Relaxed structures from a DFT study of CH3CCH2 adsorbed on Si-terminated NiSi2(111)

They can include metastable forms and reference structures, such as a clean host or a free molecule. Learned potentials proposed many of the starting structures, and made any amorphous part.

A slab (C3H5Ni36Si72), relaxed in rev-vdW-DF2 with the first 54 atoms held:
116
Lattice="11.5344 0 0 -5.7672 9.9891 0 0 0 27.5" pbc="T T F"
Si 0 2.22 6
Si 3.845 2.22 6
Si 7.69 2.22 6
Si -1.922 5.55 6
Si 1.922 5.55 6
Si 5.767 5.55 6
Si -3.845 8.879 6
Si 0 8.879 6
Si 3.845 8.879 6
Ni 1.922 1.11 6.785
Ni 5.767 1.11 6.785
Ni 9.612 1.11 6.785
Ni 0 4.44 6.785
Ni 3.845 4.44 6.785
Ni 7.69 4.44 6.785
Ni -1.922 7.769 6.785
Ni 1.922 7.769 6.785
Ni 5.767 7.769 6.785
Si 0 0 7.57
Si 3.845 0 7.57
Si 7.69 0 7.57
Si -1.922 3.33 7.57
Si 1.922 3.33 7.57
Si 5.767 3.33 7.57
Si -3.845 6.659 7.57
Si 0 6.659 7.57
Si 3.845 6.659 7.57
Si 1.922 1.11 9.139
Si 5.767 1.11 9.139
Si 9.612 1.11 9.139
Si 0 4.44 9.139
Si 3.845 4.44 9.139
Si 7.69 4.44 9.139
Si -1.922 7.769 9.139
Si 1.922 7.769 9.139
Si 5.767 7.769 9.139
Ni 0 0 9.924
Ni 3.845 0 9.924
Ni 7.69 0 9.924
Ni -1.922 3.33 9.924
Ni 1.922 3.33 9.924
Ni 5.767 3.33 9.924
Ni -3.845 6.659 9.924
Ni 0 6.659 9.924
Ni 3.845 6.659 9.924
Si 0 2.22 10.709
Si 3.845 2.22 10.709
Si 7.69 2.22 10.709
Si -1.922 5.55 10.709
Si 1.922 5.55 10.709
Si 5.767 5.55 10.709
Si -3.845 8.879 10.709
Si 0 8.879 10.709
Si 3.845 8.879 10.709
Si -1.888 3.32 12.273
Si 1.951 3.31 12.272
Si 5.804 3.312 12.27
Si -3.816 6.65 12.275
Si 3.876 6.636 12.272
Si 0.037 6.651 12.278
Si -5.753 9.962 12.268
Si -1.89 9.968 12.281
Si 1.959 9.965 12.281
Ni 3.879 2.206 13.048
Ni 0.026 2.188 13.051
Ni 7.737 2.206 13.057
Ni -1.888 5.547 13.069
Ni 1.958 5.53 13.056
Ni 5.804 5.53 13.054
Ni 3.874 8.838 13.092
Ni -3.834 8.872 13.05
Ni 0.041 8.862 13.075
Si 1.957 1.093 13.846
Si 5.811 1.1 13.841
Si 0.036 4.414 13.814
Si 3.883 4.423 13.85
Si 7.73 4.421 13.848
Si -1.9 7.777 13.844
Si 9.647 1.074 13.859
Si 1.948 7.733 13.894
Si 5.806 7.737 13.885
Si 0.042 2.177 15.429
Si 3.906 2.198 15.414
Si 7.785 2.201 15.441
Si 5.805 5.49 15.433
Si -1.858 5.561 15.431
Si -3.824 8.864 15.432
Si 1.994 5.499 15.451
Si 3.907 8.798 15.484
Si 0.072 8.856 15.477
Ni 5.862 1.114 16.14
Ni 0.056 4.397 16.087
Ni -1.891 7.852 16.13
Ni 9.677 1.038 16.166
Ni 1.969 1.093 16.152
Ni 3.902 4.386 16.162
Ni 7.775 4.428 16.152
Ni 1.955 7.695 16.218
Ni 5.865 7.684 16.211
Si 3.925 0.061 16.85
Si -1.851 3.285 16.899
Si 1.955 3.309 16.877
Si 5.851 3.323 16.878
Si -0.033 6.588 16.939
Si 3.908 6.604 16.928
Si -5.702 9.934 16.907
Si 1.977 9.939 16.902
Si -3.714 6.586 16.998
C -2.41 7.303 18.145
C -1.13 6.573 18.549
H -1.279 5.517 18.843
H -3.769 8.876 18.865
C -2.905 8.279 19.197
H -0.642 7.089 19.393
H -2.114 8.974 19.524
H -3.223 7.707 20.089

A slab (C3H5Ni36Si72), relaxed in rev-vdW-DF2 with the first 54 atoms held:
116
Lattice="11.5344 0 0 -5.7672 9.9891 0 0 0 27.5" pbc="T T F"
Si 0 2.22 6
Si 3.845 2.22 6
Si 7.69 2.22 6
Si -1.922 5.55 6
Si 1.922 5.55 6
Si 5.767 5.55 6
Si -3.845 8.879 6
Si 0 8.879 6
Si 3.845 8.879 6
Ni 1.922 1.11 6.785
Ni 5.767 1.11 6.785
Ni 9.612 1.11 6.785
Ni 0 4.44 6.785
Ni 3.845 4.44 6.785
Ni 7.69 4.44 6.785
Ni -1.922 7.769 6.785
Ni 1.922 7.769 6.785
Ni 5.767 7.769 6.785
Si 0 0 7.57
Si 3.845 0 7.57
Si 7.69 0 7.57
Si -1.922 3.33 7.57
Si 1.922 3.33 7.57
Si 5.767 3.33 7.57
Si -3.845 6.659 7.57
Si 0 6.659 7.57
Si 3.845 6.659 7.57
Si 1.922 1.11 9.139
Si 5.767 1.11 9.139
Si 9.612 1.11 9.139
Si 0 4.44 9.139
Si 3.845 4.44 9.139
Si 7.69 4.44 9.139
Si -1.922 7.769 9.139
Si 1.922 7.769 9.139
Si 5.767 7.769 9.139
Ni 0 0 9.924
Ni 3.845 0 9.924
Ni 7.69 0 9.924
Ni -1.922 3.33 9.924
Ni 1.922 3.33 9.924
Ni 5.767 3.33 9.924
Ni -3.845 6.659 9.924
Ni 0 6.659 9.924
Ni 3.845 6.659 9.924
Si 0 2.22 10.709
Si 3.845 2.22 10.709
Si 7.69 2.22 10.709
Si -1.922 5.55 10.709
Si 1.922 5.55 10.709
Si 5.767 5.55 10.709
Si -3.845 8.879 10.709
Si 0 8.879 10.709
Si 3.845 8.879 10.709
Si -1.891 3.31 12.273
Si 1.957 3.311 12.264
Si 5.802 3.311 12.273
Si -3.811 6.64 12.277
Si 0.034 6.643 12.275
Si 3.879 6.641 12.273
Si -5.735 9.968 12.273
Si -1.887 9.968 12.275
Si 1.956 9.97 12.278
Ni 0.041 2.202 13.053
Ni 3.877 2.202 13.056
Ni 7.725 2.2 13.066
Ni -1.884 5.527 13.059
Ni 1.959 5.523 13.057
Ni 5.8 5.527 13.063
Ni -3.81 8.862 13.06
Ni 0.038 8.859 13.072
Ni 3.881 8.857 13.065
Si 5.804 1.09 13.841
Si 9.652 1.088 13.832
Si 1.962 7.744 13.841
Si 1.961 1.089 13.85
Si 0.039 4.416 13.851
Si 3.882 4.417 13.855
Si 7.728 4.419 13.854
Si -1.885 7.746 13.852
Si 5.806 7.746 13.853
Si 0.054 2.187 15.429
Si 3.902 2.189 15.434
Si -1.862 5.514 15.442
Si 1.98 5.518 15.434
Si 5.818 5.513 15.447
Si -3.788 8.852 15.441
Si 7.745 2.19 15.468
Si 0.062 8.85 15.48
Si 3.903 8.844 15.465
Ni 5.815 1.085 16.126
Ni 9.676 1.081 16.114
Ni 1.982 7.726 16.126
Ni 1.977 1.081 16.158
Ni 0.059 4.404 16.158
Ni 3.899 4.406 16.165
Ni 7.746 4.415 16.161
Ni -1.872 7.733 16.156
Ni 5.831 7.732 16.159
Si -1.868 3.286 16.885
Si 1.977 3.297 16.861
Si 5.824 3.286 16.897
Si -3.787 6.628 16.869
Si 0.065 6.628 16.884
Si 3.891 6.634 16.896
Si -5.722 9.961 16.884
Si -1.862 9.965 16.885
Si 1.991 9.962 16.956
C 1.945 9.941 18.851
H 9.551 1.025 19.062
H 0.723 8.202 19.253
H -0.17 9.728 19.254
C 8.706 0.532 19.546
C 0.791 9.266 19.537
H 8.7 0.529 20.642
H 0.894 9.325 20.631

A slab (C3H5Ni36Si72), relaxed in rev-vdW-DF2 with the first 54 atoms held:
116
Lattice="11.5344 0 0 -5.7672 9.9891 0 0 0 27.5" pbc="T T F"
Si 0 2.22 6
Si 3.845 2.22 6
Si 7.69 2.22 6
Si -1.922 5.55 6
Si 1.922 5.55 6
Si 5.767 5.55 6
Si -3.845 8.879 6
Si 0 8.879 6
Si 3.845 8.879 6
Ni 1.922 1.11 6.785
Ni 5.767 1.11 6.785
Ni 9.612 1.11 6.785
Ni 0 4.44 6.785
Ni 3.845 4.44 6.785
Ni 7.69 4.44 6.785
Ni -1.922 7.769 6.785
Ni 1.922 7.769 6.785
Ni 5.767 7.769 6.785
Si 0 0 7.57
Si 3.845 0 7.57
Si 7.69 0 7.57
Si -1.922 3.33 7.57
Si 1.922 3.33 7.57
Si 5.767 3.33 7.57
Si -3.845 6.659 7.57
Si 0 6.659 7.57
Si 3.845 6.659 7.57
Si 1.922 1.11 9.139
Si 5.767 1.11 9.139
Si 9.612 1.11 9.139
Si 0 4.44 9.139
Si 3.845 4.44 9.139
Si 7.69 4.44 9.139
Si -1.922 7.769 9.139
Si 1.922 7.769 9.139
Si 5.767 7.769 9.139
Ni 0 0 9.924
Ni 3.845 0 9.924
Ni 7.69 0 9.924
Ni -1.922 3.33 9.924
Ni 1.922 3.33 9.924
Ni 5.767 3.33 9.924
Ni -3.845 6.659 9.924
Ni 0 6.659 9.924
Ni 3.845 6.659 9.924
Si 0 2.22 10.709
Si 3.845 2.22 10.709
Si 7.69 2.22 10.709
Si -1.922 5.55 10.709
Si 1.922 5.55 10.709
Si 5.767 5.55 10.709
Si -3.845 8.879 10.709
Si 0 8.879 10.709
Si 3.845 8.879 10.709
Si -1.888 3.308 12.273
Si 1.956 3.31 12.278
Si 5.798 3.309 12.275
Si -3.812 6.641 12.264
Si 0.036 6.641 12.273
Si 3.877 6.64 12.273
Si -5.734 9.971 12.273
Si -1.889 9.973 12.275
Si 1.956 9.97 12.277
Ni 0.036 2.198 13.066
Ni 3.879 2.2 13.071
Ni 7.726 2.203 13.06
Ni -1.891 5.531 13.053
Ni 1.96 5.53 13.066
Ni 5.808 5.533 13.057
Ni -3.809 8.853 13.057
Ni 0.033 8.857 13.06
Ni 3.884 8.857 13.062
Si 1.96 1.085 13.841
Si 0.037 4.419 13.832
Si 3.886 4.42 13.841
Si 5.806 1.088 13.851
Si 9.65 1.087 13.854
Si 7.729 4.42 13.85
Si -1.885 7.746 13.85
Si 1.961 7.749 13.854
Si 5.806 7.747 13.856
Si 7.747 2.193 15.441
Si -1.866 5.518 15.429
Si 5.821 5.519 15.434
Si -3.79 8.849 15.434
Si 0.052 8.844 15.441
Si 3.907 8.844 15.448
Si 0.055 2.185 15.468
Si 3.897 2.191 15.478
Si 1.98 5.52 15.468
Ni 1.977 1.068 16.127
Ni 0.048 4.413 16.113
Ni 3.909 4.414 16.126
Ni 5.83 1.074 16.154
Ni 9.661 1.073 16.161
Ni 7.747 4.412 16.158
Ni -1.869 7.734 16.158
Ni 1.979 7.745 16.161
Ni 5.826 7.736 16.165
Si -1.857 3.303 16.886
Si 5.818 3.306 16.883
Si -3.788 6.627 16.861
Si 0.056 6.617 16.886
Si 3.899 6.615 16.897
Si -5.702 9.965 16.897
Si -1.876 9.958 16.884
Si 1.976 9.959 16.87
Si 1.968 3.305 16.956
C 2.006 3.286 18.851
H 0.157 4.343 19.06
H 3.253 1.563 19.251
H 4.122 3.103 19.262
C 3.167 2.625 19.539
C 1.006 3.857 19.545
H 3.059 2.678 20.633
H 1.011 3.855 20.641
